Relaxed structures: I4/mmm Ba2ZrS4(001) on Fm-3m Rb2TeCl6(110)

6 cells of Ba2ZrS4(001) on 2 of Rb2TeCl6(110), with [010] along [001]; the film is strained by +2.3% and −3.6% in the plane and +0.6% along its normal. The learned potential PET-MAD placed the film on the substrate, for up to three pairs of terminations. DFT then relaxed up to 6 Å on each side of the interface, with the rest of the substrate held and the rest of the film rigid, and the same atoms of each slab alone.

The interface (36 Ba, 72 Cl, 24 Rb, 72 S, 12 Te and 18 Zr atoms), relaxed in r2SCAN+rVV10:
234
Lattice="0 10.1438 0 -14.3456 0 0 0 0 60.48" pbc="T T F"
Cl -12.64 5.08 7.816
Cl -8.871 5.077 7.824
Cl -5.468 5.08 7.816
Cl -1.698 5.077 7.824
Te -10.759 5.075 9.471
Te -3.586 5.075 9.471
Cl -10.763 2.522 9.562
Cl -3.59 2.522 9.562
Cl -10.757 7.625 9.574
Cl -3.584 7.625 9.574
Rb -7.172 2.741 9.792
Rb 0.001 2.741 9.792
Rb -7.172 7.406 9.805
Rb 0.001 7.406 9.805
Cl -12.574 0.004 11.324
Cl -8.95 0.006 11.328
Cl -5.401 0.004 11.324
Cl -1.777 0.006 11.328
Cl -12.52 5.071 11.389
Cl -9 5.067 11.389
Cl -5.347 5.071 11.389
Cl -1.827 5.067 11.389
Te -7.173 0.003 13.173
Te 0 0.003 13.173
Cl -14.344 2.545 13.213
Cl -7.171 2.545 13.213
Rb -10.758 2.569 13.15
Rb -3.586 2.569 13.15
Rb -10.759 7.571 13.154
Cl -7.177 7.601 13.212
Rb -3.587 7.571 13.154
Cl -0.004 7.601 13.212
Cl -12.549 0 14.969
Cl -8.969 0 14.969
Cl -5.376 0 14.969
Cl -1.796 0 14.969
Cl -12.556 5.072 14.963
Cl -8.963 5.072 14.963
Cl -5.383 5.072 14.963
Cl -1.79 5.072 14.963
Cl -10.759 2.531 16.759
Rb -7.173 2.536 16.759
Cl -3.586 2.531 16.759
Rb 0 2.536 16.759
Te -10.759 5.072 16.759
Te -3.586 5.072 16.759
Cl -10.759 7.612 16.759
Rb -7.173 7.608 16.759
Cl -3.586 7.612 16.759
Rb 0 7.608 16.759
Cl -12.549 0 18.549
Cl -8.969 0 18.549
Cl -5.376 0 18.549
Cl -1.796 0 18.549
Cl -12.556 5.072 18.556
Cl -8.963 5.072 18.556
Cl -5.383 5.072 18.556
Cl -1.79 5.072 18.556
Te -7.173 0 20.346
Te 0 0 20.346
Rb -10.759 2.536 20.346
Cl -7.173 2.54 20.346
Rb -3.586 2.536 20.346
Cl 0 2.54 20.346
Rb -10.759 7.608 20.346
Cl -7.173 7.603 20.346
Rb -3.586 7.608 20.346
Cl 0 7.603 20.346
Cl -12.549 0 22.142
Cl -8.969 0 22.142
Cl -5.376 0 22.142
Cl -1.796 0 22.142
Cl -12.556 5.072 22.136
Cl -8.963 5.072 22.136
Cl -5.383 5.072 22.136
Cl -1.79 5.072 22.136
Cl -10.763 2.531 23.921
Cl -3.59 2.532 23.931
Rb 0 2.517 23.935
Rb -7.169 2.562 23.908
Te -10.76 5.07 23.946
Te -3.584 5.074 23.945
Rb -14.34 7.622 23.933
Cl -10.752 7.61 23.933
Rb -7.177 7.58 23.913
Cl -3.579 7.611 23.923
Cl -8.88 0.016 25.609
Cl -5.453 10.123 25.599
Cl -12.515 10.139 25.66
Cl -1.835 10.134 25.675
Cl -12.546 5.07 25.764
Cl -9 5.058 25.785
Cl -5.34 5.087 25.787
Cl -1.796 5.07 25.763
Cl -7.137 2.533 27.344
Te -7.162 0.004 27.413
Cl -14.342 2.549 27.435
Cl -14.337 7.582 27.433
Cl -7.194 7.613 27.357
Rb -3.464 2.441 27.508
Rb -10.88 2.454 27.513
Rb -10.854 7.689 27.548
Rb -3.475 7.678 27.547
Te -14.341 10.135 27.476
Cl -9.245 0.029 28.985
Cl -5.068 10.139 28.981
Cl -12.543 10.135 29.222
Cl -1.753 10.133 29.257
S -7.052 2.581 31.638
S -11.797 2.712 31.589
S -2.33 2.715 31.599
S -11.716 7.438 31.582
S -2.403 7.431 31.591
S -7.045 7.581 31.639
Ba -14.246 0.113 31.977
Ba -14.236 5.089 32.007
Ba -4.727 0.002 32.059
Ba -9.436 5.091 32.091
Ba -4.676 5.089 32.099
Ba -9.39 10.138 32.065
S -11.828 0.021 34.12
S -2.296 0.021 34.125
S -14.232 7.726 34.089
S -7.055 0.014 34.218
S -14.232 2.52 34.171
Zr -7.059 2.542 34.174
Zr -11.836 2.558 34.163
S -9.451 2.569 34.242
Zr -2.283 2.56 34.17
S -7.062 5.085 34.245
Zr -11.837 7.604 34.15
Zr -7.057 7.602 34.18
Zr -2.281 7.604 34.154
S -4.668 2.576 34.251
S -11.877 5.091 34.262
S -2.236 5.091 34.269
S -9.449 7.656 34.264
S -4.668 7.651 34.272
Ba -14.231 0.015 36.467
Ba -9.449 0.015 36.467
Ba -4.667 0.015 36.467
Ba -14.231 5.087 36.467
Ba -9.449 5.087 36.467
Ba -4.667 5.087 36.467
S -11.842 2.55 36.797
S -7.06 2.55 36.797
S -2.278 2.55 36.797
S -11.842 7.622 36.797
S -7.06 7.622 36.797
S -2.278 7.622 36.797
S -14.233 0.015 39.544
S -9.451 0.015 39.544
S -4.669 0.015 39.544
S -14.233 5.087 39.544
S -9.451 5.087 39.544
S -4.669 5.087 39.544
Ba -11.84 2.551 39.874
Ba -7.058 2.551 39.874
Ba -2.276 2.551 39.874
Ba -11.84 7.623 39.874
Ba -7.058 7.623 39.874
Ba -2.276 7.623 39.874
Zr -14.233 0.014 42.135
S -11.843 0.017 42.134
Zr -9.451 0.014 42.135
S -7.061 0.017 42.134
Zr -4.67 0.014 42.135
S -2.279 0.017 42.134
S -14.226 2.55 42.134
S -9.445 2.55 42.134
S -4.663 2.55 42.134
Zr -14.233 5.086 42.135
S -11.843 5.089 42.134
Zr -9.451 5.086 42.135
S -7.061 5.089 42.134
Zr -4.67 5.086 42.135
S -2.279 5.089 42.134
S -14.226 7.622 42.134
S -9.445 7.622 42.134
S -4.663 7.622 42.134
Ba -11.84 2.551 44.395
Ba -7.058 2.551 44.395
Ba -2.276 2.551 44.395
Ba -11.84 7.623 44.395
Ba -7.058 7.623 44.395
Ba -2.276 7.623 44.395
S -14.232 0.014 44.724
S -9.451 0.014 44.724
S -4.669 0.014 44.724
S -14.232 5.086 44.724
S -9.451 5.086 44.724
S -4.669 5.086 44.724
S -11.842 2.55 47.472
S -7.06 2.55 47.472
S -2.278 2.55 47.472
S -11.842 7.623 47.472
S -7.06 7.623 47.472
S -2.278 7.623 47.472
Ba -14.231 0.015 47.801
Ba -9.449 0.015 47.801
Ba -4.667 0.015 47.801
Ba -14.231 5.087 47.801
Ba -9.449 5.087 47.801
Ba -4.667 5.087 47.801
S -14.233 2.541 50.035
S -9.451 2.541 50.035
S -4.669 2.541 50.035
S -14.233 7.613 50.035
S -9.451 7.613 50.035
S -4.669 7.613 50.035
S -11.835 0.01 50.07
S -7.053 0.01 50.07
S -2.271 0.01 50.07
Zr -11.843 2.549 50.096
Zr -7.061 2.549 50.096
Zr -2.279 2.549 50.096
S -11.835 5.082 50.07
S -7.053 5.082 50.07
S -2.271 5.082 50.07
Zr -11.843 7.621 50.096
Zr -7.061 7.621 50.096
Zr -2.279 7.621 50.096
Ba -14.226 0.011 52.216
Ba -9.445 0.011 52.216
Ba -4.663 0.011 52.216
Ba -14.226 5.083 52.216
Ba -9.445 5.083 52.216
Ba -4.663 5.083 52.216
S -11.843 2.547 52.639
S -7.061 2.547 52.639
S -2.279 2.547 52.639
S -11.843 7.619 52.639
S -7.061 7.619 52.639
S -2.279 7.619 52.639

The strained slab of I4/mmm Ba2ZrS4(001) alone (36 Ba, 72 S and 18 Zr atoms), relaxed in r2SCAN+rVV10:
126
Lattice="0 10.1438 0 -14.3456 0 0 0 0 34.56" pbc="T T F"
S -11.835 2.532 6.762
S -7.061 2.553 6.762
S -2.264 2.558 6.761
S -11.835 7.638 6.761
S -7.05 7.615 6.762
S -2.275 7.611 6.762
Ba -14.213 0.02 7.177
Ba -9.449 0.017 7.175
Ba -4.661 0.012 7.177
Ba -14.235 5.09 7.176
Ba -9.43 5.087 7.178
Ba -4.657 5.096 7.176
S -11.828 0.017 9.349
S -7.057 0.016 9.338
S -2.267 0.017 9.335
Zr -11.834 2.546 9.308
Zr -7.052 2.543 9.309
Zr -2.27 2.547 9.309
S -11.837 5.089 9.33
S -7.044 5.088 9.343
S -2.271 5.09 9.346
Zr -11.834 7.618 9.308
Zr -7.052 7.616 9.312
Zr -2.27 7.619 9.312
S -14.225 2.567 9.38
S -9.443 2.578 9.381
S -4.661 2.562 9.371
S -14.225 7.641 9.375
S -9.443 7.631 9.376
S -4.661 7.647 9.379
Ba -14.224 0.018 11.615
Ba -9.442 0.018 11.615
Ba -4.66 0.018 11.615
Ba -14.224 5.09 11.615
Ba -9.442 5.09 11.615
Ba -4.66 5.09 11.615
S -11.835 2.553 11.945
S -7.053 2.553 11.945
S -2.271 2.553 11.945
S -11.835 7.625 11.945
S -7.053 7.625 11.945
S -2.271 7.625 11.945
S -14.226 0.018 14.693
S -9.444 0.018 14.693
S -4.662 0.018 14.693
S -14.226 5.09 14.693
S -9.444 5.09 14.693
S -4.662 5.09 14.693
Ba -11.833 2.554 15.022
Ba -7.051 2.554 15.022
Ba -2.269 2.554 15.022
Ba -11.833 7.626 15.022
Ba -7.051 7.626 15.022
Ba -2.269 7.626 15.022
Zr -14.227 0.017 17.283
S -11.836 0.02 17.282
Zr -9.445 0.017 17.283
S -7.054 0.02 17.282
Zr -4.663 0.017 17.283
S -2.272 0.02 17.282
S -14.22 2.553 17.282
S -9.438 2.553 17.282
S -4.656 2.553 17.282
Zr -14.227 5.089 17.283
S -11.836 5.092 17.282
Zr -9.445 5.089 17.283
S -7.054 5.092 17.282
Zr -4.663 5.089 17.283
S -2.272 5.092 17.282
S -14.22 7.625 17.282
S -9.438 7.625 17.282
S -4.656 7.625 17.282
Ba -11.833 2.554 19.543
Ba -7.051 2.554 19.543
Ba -2.269 2.554 19.543
Ba -11.833 7.626 19.543
Ba -7.051 7.626 19.543
Ba -2.269 7.626 19.543
S -14.226 0.017 19.872
S -9.444 0.017 19.872
S -4.662 0.017 19.872
S -14.226 5.089 19.872
S -9.444 5.089 19.872
S -4.662 5.089 19.872
S -11.835 2.554 22.62
S -7.053 2.554 22.62
S -2.271 2.554 22.62
S -11.835 7.625 22.62
S -7.053 7.625 22.62
S -2.271 7.625 22.62
Ba -14.224 0.018 22.949
Ba -9.442 0.018 22.949
Ba -4.66 0.018 22.949
Ba -14.224 5.09 22.949
Ba -9.442 5.09 22.949
Ba -4.66 5.09 22.949
S -11.828 0.013 25.218
S -7.046 0.013 25.218
S -2.265 0.013 25.218
S -14.226 2.544 25.183
S -9.444 2.544 25.183
S -4.662 2.544 25.183
Zr -11.836 2.552 25.244
Zr -7.054 2.552 25.244
Zr -2.272 2.552 25.244
S -11.828 5.085 25.218
S -7.046 5.085 25.218
S -2.265 5.085 25.218
S -14.226 7.616 25.183
Zr -11.836 7.624 25.244
S -9.444 7.616 25.183
Zr -7.054 7.624 25.244
S -4.662 7.616 25.183
Zr -2.272 7.624 25.244
Ba -14.22 0.014 27.364
Ba -9.438 0.014 27.364
Ba -4.656 0.014 27.364
Ba -14.22 5.086 27.364
Ba -9.438 5.086 27.364
Ba -4.656 5.086 27.364
S -11.836 2.55 27.787
S -7.055 2.55 27.787
S -2.273 2.55 27.787
S -11.836 7.622 27.787
S -7.055 7.622 27.787
S -2.273 7.622 27.787
